Relaxed structures from a DFT study of 3-hexyne adsorbed on bare Cu(111)

They can include metastable forms and reference structures, such as a clean host or a free molecule. Learned potentials proposed many of the starting structures, and made any amorphous part.

A slab (C6Cu108H10), relaxed in r2SCAN+rVV10 with the first 54 atoms held:
124
Lattice="13.0813 0 0 -6.5407 11.3288 0 0 0 30" pbc="T T F"
Cu 2.907 0 5
Cu 7.267 0 5
Cu 11.628 0 5
Cu 0.727 1.259 5
Cu 5.087 1.259 5
Cu 9.448 1.259 5
Cu -1.454 2.518 5
Cu 2.907 2.518 5
Cu 7.267 2.518 5
Cu 0.727 3.776 5
Cu 5.087 3.776 5
Cu 9.448 3.776 5
Cu -1.454 5.035 5
Cu 2.907 5.035 5
Cu 7.267 5.035 5
Cu -3.634 6.294 5
Cu 0.727 6.294 5
Cu 5.087 6.294 5
Cu -1.454 7.553 5
Cu 2.907 7.553 5
Cu 7.267 7.553 5
Cu -3.634 8.811 5
Cu 0.727 8.811 5
Cu 5.087 8.811 5
Cu -5.814 10.07 5
Cu -1.454 10.07 5
Cu 2.907 10.07 5
Cu 1.454 0 7.056
Cu 5.814 0 7.056
Cu 10.174 0 7.056
Cu -0.727 1.259 7.056
Cu 3.634 1.259 7.056
Cu 7.994 1.259 7.056
Cu 1.454 2.518 7.056
Cu 5.814 2.518 7.056
Cu 10.174 2.518 7.056
Cu -0.727 3.776 7.056
Cu 3.634 3.776 7.056
Cu 7.994 3.776 7.056
Cu -2.907 5.035 7.056
Cu 1.454 5.035 7.056
Cu 5.814 5.035 7.056
Cu -0.727 6.294 7.056
Cu 3.634 6.294 7.056
Cu 7.994 6.294 7.056
Cu -2.907 7.553 7.056
Cu 1.454 7.553 7.056
Cu 5.814 7.553 7.056
Cu -5.087 8.811 7.056
Cu -0.727 8.811 7.056
Cu 3.634 8.811 7.056
Cu -2.907 10.07 7.056
Cu 1.454 10.07 7.056
Cu 5.814 10.07 7.056
Cu 2.179 1.245 9.096
Cu 6.538 1.24 9.1
Cu 10.907 1.269 9.119
Cu 0.003 2.512 9.11
Cu 4.367 2.504 9.09
Cu 8.717 2.501 9.09
Cu 2.163 3.755 9.123
Cu 6.539 3.763 9.1
Cu 10.895 3.776 9.111
Cu -0.019 5.003 9.105
Cu 4.356 5.022 9.092
Cu 8.709 5.029 9.093
Cu -2.188 6.267 9.125
Cu 2.155 6.272 9.113
Cu 6.534 6.284 9.098
Cu -0.006 7.52 9.115
Cu 4.349 7.537 9.097
Cu 8.707 7.551 9.09
Cu -2.19 8.802 9.091
Cu 2.169 8.794 9.098
Cu 6.526 8.8 9.099
Cu -4.372 10.061 9.1
Cu -0.009 10.053 9.096
Cu 4.346 10.056 9.095
Cu -2.185 11.317 9.099
Cu 2.175 11.31 9.095
Cu 6.528 11.318 9.092
Cu 0.744 1.204 11.119
Cu 5.098 1.227 11.138
Cu 9.441 1.244 11.121
Cu 2.956 2.461 11.129
Cu 7.257 2.491 11.136
Cu 5.092 3.751 11.137
Cu 9.388 3.766 11.112
Cu 2.941 5.009 11.124
Cu 7.238 5.023 11.142
Cu 5.075 6.282 11.133
Cu 9.377 6.306 11.13
Cu 2.886 7.533 11.122
Cu 7.235 7.546 11.137
Cu -1.495 7.57 11.123
Cu -3.658 8.802 11.137
Cu 0.716 8.782 11.127
Cu 5.062 8.8 11.138
Cu 7.25 10.048 11.137
Cu -1.458 10.052 11.137
Cu 2.895 10.052 11.142
Cu -3.631 11.296 11.143
Cu 0.729 11.301 11.137
Cu 5.077 11.315 11.123
Cu -1.435 2.547 11.174
Cu 0.83 3.696 11.24
Cu 0.678 6.22 11.189
Cu -1.574 5.081 11.25
C -0.71 3.783 12.664
C -0.028 4.971 12.691
H 2.468 6.097 13.547
H 11.093 2.348 13.649
H 0.359 1.455 13.752
C -1.149 3.007 13.893
H 0.114 6.753 13.877
C 0.373 5.693 13.964
H 2.185 4.529 14.302
C 1.86 5.571 14.292
C -0.017 2.174 14.488
H -1.53 3.721 14.634
H 0.82 2.8 14.798
H -0.217 5.293 14.797
H 2.073 6.012 15.268
H -0.371 1.612 15.354

The free adsorbate (C6H10), relaxed in r2SCAN+rVV10:
16
C6H10
C -2.695 -1.204 0.229
C -1.292 -1.599 -0.24
C -0.365 -0.479 -0.246
C 0.367 0.478 -0.244
C 1.294 1.598 -0.234
C 2.693 1.205 0.252
H -2.662 -0.804 1.243
H -3.36 -2.069 0.219
H -3.115 -0.436 -0.421
H -1.348 -2.028 -1.246
H -0.898 -2.391 0.405
H 1.362 2.023 -1.241
H 0.894 2.393 0.403
H 2.648 0.81 1.267
H 3.358 2.069 0.244
H 3.119 0.434 -0.39

A slab (C6Cu108H10), relaxed in rev-vdW-DF2 with the first 54 atoms held:
124
Lattice="13.2553 0 0 -6.6277 11.4794 0 0 0 30.399" pbc="T T F"
Cu 2.946 0 5.066
Cu 7.364 0 5.066
Cu 11.783 0 5.066
Cu 0.737 1.276 5.066
Cu 5.155 1.276 5.066
Cu 9.574 1.276 5.066
Cu -1.473 2.551 5.066
Cu 2.946 2.551 5.066
Cu 7.364 2.551 5.066
Cu 0.737 3.826 5.066
Cu 5.155 3.826 5.066
Cu 9.574 3.826 5.066
Cu -1.473 5.102 5.066
Cu 2.946 5.102 5.066
Cu 7.364 5.102 5.066
Cu -3.682 6.378 5.066
Cu 0.737 6.378 5.066
Cu 5.155 6.378 5.066
Cu -1.473 7.654 5.066
Cu 2.946 7.654 5.066
Cu 7.364 7.654 5.066
Cu -3.682 8.928 5.066
Cu 0.737 8.928 5.066
Cu 5.155 8.928 5.066
Cu -5.891 10.204 5.066
Cu -1.473 10.204 5.066
Cu 2.946 10.204 5.066
Cu 1.473 0 7.15
Cu 5.891 0 7.15
Cu 10.309 0 7.15
Cu -0.737 1.276 7.15
Cu 3.682 1.276 7.15
Cu 8.1 1.276 7.15
Cu 1.473 2.551 7.15
Cu 5.891 2.551 7.15
Cu 10.309 2.551 7.15
Cu -0.737 3.826 7.15
Cu 3.682 3.826 7.15
Cu 8.1 3.826 7.15
Cu -2.946 5.102 7.15
Cu 1.473 5.102 7.15
Cu 5.891 5.102 7.15
Cu -0.737 6.378 7.15
Cu 3.682 6.378 7.15
Cu 8.1 6.378 7.15
Cu -2.946 7.654 7.15
Cu 1.473 7.654 7.15
Cu 5.891 7.654 7.15
Cu -5.155 8.928 7.15
Cu -0.737 8.928 7.15
Cu 3.682 8.928 7.15
Cu -2.946 10.204 7.15
Cu 1.473 10.204 7.15
Cu 5.891 10.204 7.15
Cu 11.024 1.237 9.224
Cu 2.202 1.259 9.21
Cu 6.614 1.266 9.214
Cu -0.027 2.526 9.232
Cu 4.409 2.538 9.217
Cu 8.827 2.521 9.244
Cu 2.196 3.808 9.216
Cu 6.611 3.823 9.208
Cu 11.038 3.789 9.235
Cu -0.013 5.081 9.217
Cu 4.401 5.088 9.218
Cu 8.825 5.09 9.208
Cu -2.219 6.357 9.216
Cu 2.193 6.362 9.215
Cu 6.614 6.366 9.219
Cu -0.006 7.631 9.214
Cu 4.403 7.638 9.209
Cu 8.83 7.638 9.218
Cu -2.213 8.906 9.217
Cu 2.216 8.94 9.241
Cu 6.626 8.911 9.212
Cu -4.413 10.187 9.209
Cu -0.005 10.185 9.209
Cu 4.42 10.195 9.229
Cu -2.213 11.463 9.218
Cu 2.202 11.477 9.229
Cu 6.606 11.454 9.242
Cu 0.767 1.243 11.271
Cu 5.12 1.258 11.291
Cu 2.928 2.534 11.284
Cu 11.729 2.461 11.333
Cu 7.286 2.562 11.278
Cu 0.709 3.797 11.274
Cu 5.116 3.816 11.286
Cu 9.527 3.842 11.271
Cu -1.487 5.064 11.276
Cu 2.915 5.086 11.286
Cu 7.335 5.089 11.286
Cu 0.722 6.354 11.293
Cu 5.133 6.351 11.285
Cu 9.567 6.354 11.285
Cu -1.473 7.619 11.286
Cu 2.933 7.64 11.273
Cu 7.365 7.615 11.292
Cu -3.672 8.89 11.286
Cu 0.73 8.91 11.271
Cu 5.172 8.866 11.259
Cu -5.845 10.139 11.277
Cu -1.486 10.173 11.284
Cu 2.967 10.242 11.325
Cu -3.68 11.448 11.286
Cu 0.676 11.464 11.261
Cu 9.442 1.328 11.395
Cu 5.26 11.385 11.394
C 10.298 0.021 12.825
C 11.02 1.192 12.828
H 0.38 1.557 13.829
H 1.053 11.131 13.814
H -1.686 2.97 13.944
H 3.121 9.72 13.936
C 11.496 1.881 14.101
C 3.191 10.808 14.095
C -0.405 1.348 14.576
C 1.833 11.338 14.566
H 12.826 0.26 14.733
H 8.484 0.946 14.727
H 10.736 1.732 14.889
H 3.947 10.957 14.887
H -0.109 1.831 15.519
H 1.533 10.851 15.505

A slab (C6Cu108H10), relaxed in vdW-DF2 with the first 54 atoms held:
124
Lattice="13.7917 0 0 -6.8958 11.9439 0 0 0 31.629" pbc="T T F"
Cu 3.065 0 5.271
Cu 7.662 0 5.271
Cu 12.259 0 5.271
Cu 0.766 1.327 5.271
Cu 5.363 1.327 5.271
Cu 9.961 1.327 5.271
Cu -1.533 2.655 5.271
Cu 3.065 2.655 5.271
Cu 7.662 2.655 5.271
Cu 0.767 3.981 5.271
Cu 5.363 3.981 5.271
Cu 9.961 3.981 5.271
Cu -1.533 5.308 5.271
Cu 3.065 5.308 5.271
Cu 7.662 5.308 5.271
Cu -3.831 6.636 5.271
Cu 0.766 6.636 5.271
Cu 5.363 6.636 5.271
Cu -1.533 7.963 5.271
Cu 3.065 7.963 5.271
Cu 7.662 7.963 5.271
Cu -3.831 9.289 5.271
Cu 0.767 9.289 5.271
Cu 5.363 9.289 5.271
Cu -6.13 10.617 5.271
Cu -1.533 10.617 5.271
Cu 3.065 10.617 5.271
Cu 1.533 0 7.439
Cu 6.13 0 7.439
Cu 10.726 0 7.439
Cu -0.766 1.327 7.439
Cu 3.831 1.327 7.439
Cu 8.428 1.327 7.439
Cu 1.533 2.655 7.439
Cu 6.13 2.655 7.439
Cu 10.726 2.655 7.439
Cu -0.766 3.981 7.439
Cu 3.831 3.981 7.439
Cu 8.428 3.981 7.439
Cu -3.065 5.308 7.439
Cu 1.533 5.308 7.439
Cu 6.13 5.308 7.439
Cu -0.767 6.636 7.439
Cu 3.831 6.636 7.439
Cu 8.428 6.636 7.439
Cu -3.065 7.963 7.439
Cu 1.533 7.963 7.439
Cu 6.13 7.963 7.439
Cu -5.363 9.289 7.439
Cu -0.767 9.289 7.439
Cu 3.831 9.289 7.439
Cu -3.065 10.617 7.439
Cu 1.533 10.617 7.439
Cu 6.13 10.617 7.439
Cu 2.288 1.301 9.572
Cu 6.872 1.314 9.575
Cu 11.462 1.274 9.585
Cu -0.043 2.616 9.614
Cu 4.581 2.635 9.585
Cu 9.181 2.605 9.631
Cu 11.48 3.923 9.618
Cu 2.276 3.953 9.586
Cu 6.871 3.974 9.572
Cu -0.019 5.277 9.588
Cu 4.569 5.288 9.586
Cu 9.176 5.288 9.572
Cu -2.313 6.601 9.586
Cu 2.275 6.615 9.584
Cu 6.876 6.616 9.587
Cu -0.008 7.932 9.583
Cu 4.575 7.939 9.575
Cu 9.184 7.939 9.586
Cu -2.304 9.255 9.585
Cu 2.31 9.31 9.625
Cu 6.895 9.262 9.575
Cu -4.592 10.591 9.573
Cu -0.009 10.587 9.573
Cu 4.596 10.605 9.609
Cu -2.306 11.918 9.585
Cu 2.289 11.937 9.606
Cu 6.858 11.907 9.627
Cu 0.816 1.273 11.718
Cu 3.036 2.627 11.742
Cu 7.546 2.665 11.736
Cu 0.719 3.929 11.732
Cu 5.303 3.964 11.745
Cu 9.886 4 11.725
Cu -1.557 5.24 11.735
Cu 3.017 5.282 11.747
Cu 7.613 5.287 11.747
Cu 5.327 6.594 11.745
Cu 9.95 6.598 11.743
Cu -1.534 7.908 11.746
Cu 3.046 7.948 11.73
Cu -3.818 9.229 11.745
Cu 5.39 9.196 11.705
Cu 0.759 9.263 11.727
Cu -6.066 10.521 11.735
Cu -1.553 10.565 11.743
Cu -3.828 11.892 11.746
Cu 0.67 11.921 11.698
Cu 5.309 1.3 11.752
Cu 12.167 2.494 11.796
Cu 0.743 6.596 11.754
Cu 7.664 7.903 11.753
Cu 3.102 10.686 11.796
Cu 9.749 1.404 11.913
Cu 5.53 11.795 11.914
C 10.717 0.033 13.363
C 11.437 1.194 13.364
H 0.265 1.585 14.443
H 1.197 11.591 14.428
H 11.973 2.985 14.475
H 3.279 10.188 14.475
C 11.899 1.909 14.648
C 3.352 11.265 14.646
C -0.53 1.393 15.169
C 1.988 11.783 15.159
H 8.909 0.914 15.348
H 13.236 0.317 15.359
H 11.138 1.772 15.425
H 4.11 11.403 15.426
H -0.268 1.902 16.099
H 1.719 11.275 16.088
